Relaxed surfaces of LiMnO7H6 (P63mc)

Miller indices refer to the conventional cell with roughly a = 7.7 Å, c = 5.4 Å. A slab's termination, or an adsorbate's site, needn't be the most stable one. Unless it was free, the lattice is the bulk crystal's, which may come from another functional.

A (10-10) slab (24 H, 4 Li, 4 Mn and 28 O atoms), relaxed in r2SCAN with the first 22 atoms held:
60
Lattice="5.3621 0 0 0 7.6639 0 0 0 26.8532" pbc="T T F"
O 1.317 1.408 10.921
O 1.317 6.256 10.921
O 3.998 0 11.733
H 1.255 1.531 11.882
H 1.255 6.133 11.882
H 3.936 0.771 12.321
O 0.336 3.832 12.32
Mn 4.112 3.832 12.32
H 3.936 6.893 12.321
O 3.588 2.523 13.076
O 3.588 5.141 13.076
O 0.907 1.309 13.777
O 0.907 6.355 13.777
Mn 1.431 0 14.533
O 3.017 0 14.533
H 1.255 3.061 14.532
H 1.255 4.603 14.532
H 3.936 2.301 14.971
H 3.936 5.363 14.971
O 1.317 3.832 15.12
O 3.998 2.424 15.933
O 3.998 5.239 15.933
O 0.604 2.514 7.314
O 0.604 5.15 7.314
O 2.811 3.832 7.725
H 1.125 0.784 7.905
H 1.125 6.88 7.905
Mn 1.245 3.832 7.95
H 4.184 1.731 8.417
H 4.184 5.932 8.417
O 1.228 0 8.471
O 3.973 1.453 9.319
O 3.973 6.211 9.319
O 0.948 3.832 9.534
H 3.855 2.296 9.793
H 3.855 5.368 9.793
Li 2.621 0 10.043
Li 5.32 0 10.157
H 1.234 2.303 10.542
H 1.234 5.361 10.542
O 3.587 3.832 10.807
O 0.906 0 16.046
H 3.915 1.529 16.311
H 3.915 6.135 16.311
Li 2.638 3.832 16.696
Li 5.302 3.832 16.811
H 1.174 1.536 17.06
H 1.174 6.128 17.06
O 3.629 0 17.319
O 1.292 2.379 17.534
O 1.292 5.285 17.534
H 1.503 2.101 18.436
O 3.909 3.832 18.382
H 1.503 5.563 18.436
Mn 3.926 0 18.903
H 3.806 3.048 18.949
H 3.806 4.616 18.949
O 0.13 0 19.129
O 3.285 1.318 19.539
O 3.285 6.346 19.539

A (10-10) slab (24 H, 4 Li, 4 Mn and 28 O atoms), relaxed in r2SCAN with the first 26 atoms held:
60
Lattice="5.3621 0 0 0 7.6639 0 0 0 27.5542" pbc="T T F"
Mn 1.431 0 11.565
O 3.017 0 11.565
H 1.255 3.061 11.564
H 1.255 4.603 11.564
H 3.936 2.301 12.003
H 3.936 5.363 12.003
O 1.317 3.832 12.152
O 3.998 2.424 12.964
O 3.998 5.239 12.964
O 0.907 0 13.076
H 3.936 1.53 13.338
H 3.936 6.134 13.338
Li 2.654 3.832 13.777
Li 5.335 3.832 13.777
H 1.255 1.53 14.216
H 1.255 6.134 14.216
O 3.588 0 14.478
O 1.317 2.424 14.59
O 1.317 5.239 14.59
O 3.998 3.832 15.402
H 1.255 2.301 15.551
H 1.255 5.363 15.551
O 0.336 0 15.989
Mn 4.112 0 15.989
H 3.936 3.061 15.99
H 3.936 4.603 15.99
Li 2.701 0 7.806
O 1.713 1.591 7.834
H 2.176 2.443 7.762
H 2.176 5.221 7.762
O 1.713 6.073 7.834
O 3.393 3.832 7.9
H 1.17 1.686 8.628
H 1.17 5.978 8.628
O 4.25 0 8.907
O 0.323 3.832 9.164
Mn 4.109 3.832 9.338
H 4.235 0.765 9.505
H 4.235 6.899 9.505
O 3.663 2.528 10.142
O 3.663 5.136 10.142
O 0.904 1.307 10.809
O 0.904 6.357 10.809
O 3.585 1.307 16.746
O 3.585 6.357 16.746
O 0.982 2.528 17.412
O 0.982 5.136 17.412
H 1.554 0.765 18.05
H 1.554 6.899 18.05
Mn 1.428 3.832 18.216
O 3.004 3.832 18.391
O 1.569 0 18.647
H 3.851 1.686 18.927
H 3.851 5.978 18.927
Li 0.02 0 19.748
O 4.394 1.591 19.72
O 0.712 3.832 19.655
O 4.394 6.073 19.72
H 4.857 2.443 19.792
H 4.857 5.221 19.792

A (10-11) slab (36 H, 6 Li, 6 Mn and 42 O atoms), relaxed in r2SCAN with the first 34 atoms held:
90
Lattice="7.6639 0 0 3.8319 8.5325 0 0 0 26.5675" pbc="T T F"
H 6.134 7.978 11.085
H 9.194 7.978 11.085
O 2.523 2.879 11.311
O 5.141 2.879 11.311
O 7.664 6.872 11.531
H 6.893 2.51 12.056
H 8.435 2.51 12.056
Mn 3.832 2.62 12.194
O 3.832 6.411 12.431
Li 3.832 8.515 12.449
O 7.664 2.092 12.474
O 3.832 1.115 12.736
H 3.061 5.915 12.752
H 4.603 5.915 12.752
Mn 7.664 6.026 12.889
O 6.355 5.109 12.956
O 8.973 5.109 12.956
O 3.832 3.617 13.427
H 2.302 0.447 13.723
H 5.362 0.447 13.723
O 1.408 0.196 14.006
O 6.256 0.196 14.006
O 7.664 7.023 14.122
H 6.133 3.853 14.418
H 9.195 3.853 14.418
Li 7.664 1.668 14.535
H 5.363 7.941 14.562
H 9.965 7.941 14.562
O 6.256 3.145 15.07
O 9.071 3.145 15.07
H 2.302 2.815 15.256
H 5.362 2.815 15.256
O 5.141 6.249 15.482
O 10.187 6.249 15.482
O 6.354 7.949 7.279
O 8.974 7.949 7.279
O 7.664 3.514 7.534
H 4.614 7.489 7.792
H 10.714 7.489 7.792
O 3.832 7.056 8.182
Mn 7.664 7.767 8.156
O 3.832 3.137 8.335
H 3.061 2.564 8.469
H 4.603 2.564 8.469
Li 3.832 5.035 8.516
O 7.664 6.291 8.814
O 1.314 1.748 8.927
O 6.35 1.748 8.927
Mn 7.664 2.671 8.857
O 3.832 0.305 9.338
H 6.163 5.668 9.506
H 9.164 5.668 9.506
O 5.286 5.377 9.838
O 10.041 5.377 9.838
O 7.664 3.666 10.115
H 1.517 0.488 10.255
H 6.147 0.488 10.255
H 2.19 4.569 10.341
H 5.474 4.569 10.341
Li 3.832 6.848 10.331
O 5.237 8.314 10.924
O 10.091 8.314 10.924
O 3.832 1.752 15.874
H 6.898 5.855 16.097
H 8.43 5.855 16.097
Mn 3.832 5.977 16.351
Li 7.664 3.339 16.538
O 7.664 5.463 16.549
O 7.664 1.247 16.641
H 0.773 0.714 16.887
H 6.891 0.714 16.887
O 3.832 4.459 16.884
Mn 3.832 0.935 17.238
O 2.517 0.023 17.318
O 5.147 0.023 17.318
O 3.832 6.944 17.621
H 2.262 3.895 17.698
H 5.402 3.895 17.698
O 6.234 3.616 18.126
O 9.094 3.616 18.126
O 3.832 1.951 18.465
Li 7.664 5.179 18.526
H 1.698 2.846 18.639
H 5.966 2.846 18.639
H 6.292 7.238 18.622
H 9.036 7.238 18.622
H 5.309 6.185 19.055
H 10.018 6.185 19.055
O 6.237 6.421 19.147
O 9.09 6.421 19.147

A (30-31) slab (72 H, 12 Li, 12 Mn and 84 O atoms), relaxed in r2SCAN with the first 88 atoms held:
180
Lattice="7.6639 0 0 3.8319 17.4019 0 0 0 29.0767" pbc="T T F"
O 6.355 9.673 11.605
O 8.973 9.673 11.605
O 7.664 15.495 11.554
Li 3.832 17.377 11.572
O 7.664 11.912 11.711
H 5.363 12.929 11.656
H 9.965 12.929 11.656
H 6.893 6.961 12.061
H 8.435 6.961 12.061
Mn 3.832 7.124 12.129
O 1.408 4.006 12.357
O 6.256 4.006 12.357
H 2.302 0.993 12.467
H 5.362 0.993 12.467
Li 7.664 2.453 12.595
O 7.664 6.794 12.628
O 3.832 15.521 12.565
H 2.302 3.806 12.678
H 5.362 3.806 12.678
O 3.832 8.59 12.734
O 1.408 0.907 12.836
O 6.256 0.907 12.836
H 4.603 15.24 13.084
H 10.725 15.24 13.084
Mn 7.664 15.403 13.151
O 3.832 6.063 13.326
O 5.141 11.884 13.275
O 10.187 11.884 13.275
H 6.133 9.272 13.489
H 9.195 9.272 13.489
O 3.832 3.05 13.599
Li 7.664 4.931 13.618
O 6.355 14.63 13.65
O 8.973 14.63 13.65
H 1.531 0.483 13.701
H 6.133 0.483 13.701
O 7.664 16.869 13.756
H 6.893 11.918 14.106
H 8.435 11.918 14.106
Mn 3.832 12.08 14.174
O 6.256 8.963 14.402
O 9.071 8.963 14.402
H 2.302 5.949 14.512
H 5.362 5.949 14.512
O 7.664 3.076 14.61
Li 7.664 7.41 14.64
H 2.302 8.763 14.723
H 5.362 8.763 14.723
O 7.664 11.751 14.673
O 3.832 13.546 14.779
O 1.408 5.864 14.882
O 6.256 5.864 14.882
H 0.771 2.795 15.13
H 6.893 2.795 15.13
Mn 3.832 2.958 15.196
O 5.141 16.841 15.321
O 10.187 16.841 15.321
O 3.832 11.02 15.371
H 6.133 14.229 15.534
H 9.195 14.229 15.534
O 3.832 8.006 15.645
O 2.523 2.185 15.695
O 5.141 2.185 15.695
H 1.531 5.44 15.746
H 6.133 5.44 15.746
Li 7.664 9.888 15.663
O 3.832 4.424 15.801
H 6.893 16.874 16.151
H 8.435 16.874 16.151
Mn 3.832 17.037 16.219
O 6.256 13.919 16.447
O 9.071 13.919 16.447
H 5.362 10.906 16.557
H 9.966 10.906 16.557
O 7.664 8.033 16.655
Li 7.664 12.367 16.685
O 7.664 16.708 16.718
O 7.664 1.101 16.824
H 5.362 13.719 16.769
H 9.966 13.719 16.769
O 6.256 10.821 16.927
O 9.071 10.821 16.927
H 6.893 7.751 17.175
H 8.435 7.751 17.175
Mn 3.832 7.914 17.242
O 1.309 4.396 17.366
O 6.355 4.396 17.366
O 3.832 15.976 17.416
O 6.35 14.403 7.294
O 8.977 14.403 7.294
H 4.618 14.13 7.934
H 10.71 14.13 7.934
Mn 7.664 14.685 8.144
O 3.832 13.961 8.486
O 7.664 16.203 8.633
O 2.517 1.8 9.302
O 5.147 1.8 9.302
O 7.664 13.729 9.442
O 7.664 10.54 9.521
H 5.566 16.86 9.496
H 9.762 16.86 9.496
Li 3.832 12.408 9.784
H 0.786 1.921 10.006
H 6.878 1.921 10.006
Mn 3.832 2.093 10.152
O 5.266 16.425 10.305
O 10.061 16.425 10.305
H 6.159 13.431 10.424
H 9.169 13.431 10.424
O 3.832 10.651 10.504
Li 3.832 14.887 10.456
O 7.664 1.807 10.569
O 3.832 3.606 10.634
H 6.103 16.123 10.701
H 9.225 16.123 10.701
O 5.256 13.372 10.799
O 10.072 13.372 10.799
H 3.057 10.211 10.89
H 4.607 10.211 10.89
Mn 7.664 10.445 11.09
O 2.518 6.895 11.259
O 5.146 6.895 11.259
O 3.832 1.141 11.454
H 1.579 4.464 11.524
H 6.085 4.464 11.524
H 2.325 1.725 17.535
H 5.339 1.725 17.535
O 2.518 7.143 17.749
O 5.146 7.143 17.749
O 3.832 13.049 17.666
Li 7.664 14.785 17.691
O 3.832 9.376 17.847
H 6.084 10.603 17.851
H 9.244 10.603 17.851
H 3.063 4.325 18.123
H 4.601 4.325 18.123
Mn 7.664 4.574 18.26
H 5.37 15.828 18.412
H 9.958 15.828 18.412
O 2.424 1.428 18.457
O 5.24 1.428 18.457
O 3.832 4.139 18.687
O 7.664 12.927 18.716
Li 7.664 17.27 18.667
H 1.524 1.203 18.751
H 6.14 1.203 18.751
O 7.664 6.028 18.906
O 6.199 15.747 18.922
O 9.129 15.747 18.922
H 6.878 12.626 19.204
H 8.449 12.626 19.204
Mn 3.832 12.784 19.249
O 7.664 3.495 19.452
H 2.468 6.671 19.561
H 5.196 6.671 19.561
O 5.151 11.967 19.63
O 10.177 11.967 19.63
O 7.664 0.572 19.677
Li 3.832 2.287 19.69
H 5.893 15.457 19.79
H 9.435 15.457 19.79
O 3.832 14.183 20.003
H 1.565 3.321 20.434
H 6.099 3.321 20.434
O 2.422 6.228 20.427
O 5.242 6.228 20.427
H 1.48 6.069 20.53
H 6.184 6.069 20.53
Li 3.832 4.851 20.563
O 3.832 0.437 20.721
O 2.388 3.243 20.951
O 5.275 3.243 20.951
H 3.048 0.08 21.172
H 4.616 0.08 21.172
Mn 7.664 0.309 21.26
O 5.148 16.898 21.645
O 10.18 16.898 21.645
H 2.103 2.774 21.743
H 5.561 2.774 21.743
O 7.664 1.716 22.011

A (10-12) slab (60 H, 10 Li, 10 Mn and 70 O atoms), relaxed in r2SCAN with the first 60 atoms held:
150
Lattice="7.6639 0 0 0 14.3163 0 0 0 27.5747" pbc="T T F"
H 0.771 2.522 11.343
H 6.893 2.522 11.343
Mn 3.832 2.587 11.507
H 2.301 9.273 11.507
H 5.363 9.273 11.507
O 3.832 0.99 11.587
O 0 2 11.621
O 2.424 8.405 11.925
O 5.239 8.405 11.925
H 1.53 8.035 12.007
H 6.134 8.035 12.007
O 0 6.848 12.112
O 3.832 12.391 12.148
H 2.302 0.063 12.336
H 5.362 0.063 12.336
O 1.408 14.056 12.534
O 6.256 14.056 12.534
O 3.832 6.144 12.838
H 1.531 13.142 12.836
H 6.133 13.142 12.836
O 3.832 3.181 12.977
O 1.309 4.746 12.961
O 6.355 4.746 12.961
H 3.061 5.576 13.001
H 4.603 5.576 13.001
Mn 0 5.643 13.164
O 1.309 11.254 13.223
O 6.355 11.254 13.223
Li 0 0.994 13.469
Li 3.832 8.152 13.469
H 3.061 10.684 13.829
H 4.603 10.684 13.829
H 1.531 3.119 13.993
H 6.133 3.119 13.993
Mn 0 10.75 13.993
O 0 9.152 14.073
O 3.832 10.163 14.106
O 1.408 2.251 14.411
O 6.256 2.251 14.411
H 2.302 1.881 14.493
H 5.362 1.881 14.493
O 3.832 0.694 14.598
O 0 6.237 14.634
H 1.53 8.225 14.822
H 6.134 8.225 14.822
O 2.424 7.902 15.02
O 5.239 7.902 15.02
H 2.301 6.988 15.322
H 5.363 6.988 15.322
O 0 14.307 15.324
O 2.523 12.908 15.447
O 5.141 12.908 15.447
O 0 11.344 15.463
H 0.771 13.739 15.486
H 6.893 13.739 15.486
Mn 3.832 13.805 15.65
O 2.523 5.1 15.709
O 5.141 5.1 15.709
Li 0 1.998 15.955
Li 3.832 9.156 15.955
O 0 4.661 7.151
H 3.054 3.607 7.898
H 4.61 3.607 7.898
O 3.832 4.186 7.899
O 1.324 2.605 8.055
O 6.34 2.605 8.055
Mn 0 3.515 8.222
O 1.311 9.117 8.277
O 6.353 9.117 8.277
Li 3.832 5.914 8.741
H 3.05 8.459 8.657
H 4.614 8.459 8.657
Li 0 13.356 8.77
H 1.493 1.088 8.928
H 6.17 1.088 8.928
O 3.832 7.936 8.909
Mn 0 8.68 9.067
O 1.414 0.186 9.311
O 6.25 0.186 9.311
O 0 7.085 9.266
H 2.318 14.169 9.463
H 5.346 14.169 9.463
O 3.832 13.102 9.649
O 0 4.157 9.677
H 1.501 6.234 9.86
H 6.163 6.234 9.86
O 2.381 5.866 10.075
O 5.283 5.866 10.075
O 0 12.236 10.299
H 2.205 4.964 10.389
H 5.459 4.964 10.389
O 2.525 10.961 10.436
O 5.139 10.961 10.436
O 0 9.372 10.503
H 0.772 11.671 10.488
H 6.892 11.671 10.488
O 2.521 3.084 10.739
O 5.143 3.084 10.739
Mn 3.832 11.85 10.662
Li 3.832 7.129 11.023
Li 0 0.02 11.086
H 0.772 4.54 16.301
H 6.892 4.54 16.301
O 3.832 2.985 16.537
Mn 3.832 4.584 16.474
H 2.276 11.258 16.507
H 5.388 11.258 16.507
O 0 4.008 16.554
O 2.427 10.362 16.841
O 5.237 10.362 16.841
O 3.832 0.101 17.109
H 1.551 10.019 17.07
H 6.112 10.019 17.07
H 2.277 2.031 17.264
H 5.386 2.031 17.264
O 0 8.863 17.331
O 1.387 1.723 17.491
O 6.277 1.723 17.491
H 1.496 0.787 17.748
H 6.168 0.787 17.748
O 3.832 8.13 17.808
O 3.832 5.155 17.953
O 1.31 6.693 17.96
O 6.354 6.693 17.96
H 3.062 7.559 17.951
H 4.602 7.559 17.951
O 1.309 13.332 18.203
O 6.355 13.332 18.203
Mn 0 7.563 18.257
Li 0 3.06 18.388
Li 3.832 10.164 18.654
H 3.062 12.675 18.707
H 4.602 12.675 18.707
H 1.506 5.041 18.932
H 6.158 5.041 18.932
O 3.832 12.142 18.951
Mn 0 13.22 19.132
O 1.423 4.136 19.27
O 6.241 4.136 19.27
H 2.326 3.852 19.42
H 5.338 3.852 19.42
O 0 7.994 19.786
O 2.211 9.903 19.845
O 5.452 9.903 19.845
O 0 11.828 19.908
H 1.634 10.666 19.981
H 6.03 10.666 19.981
O 0 0.106 20.149
H 1.662 9.15 20.091
H 6.002 9.15 20.091
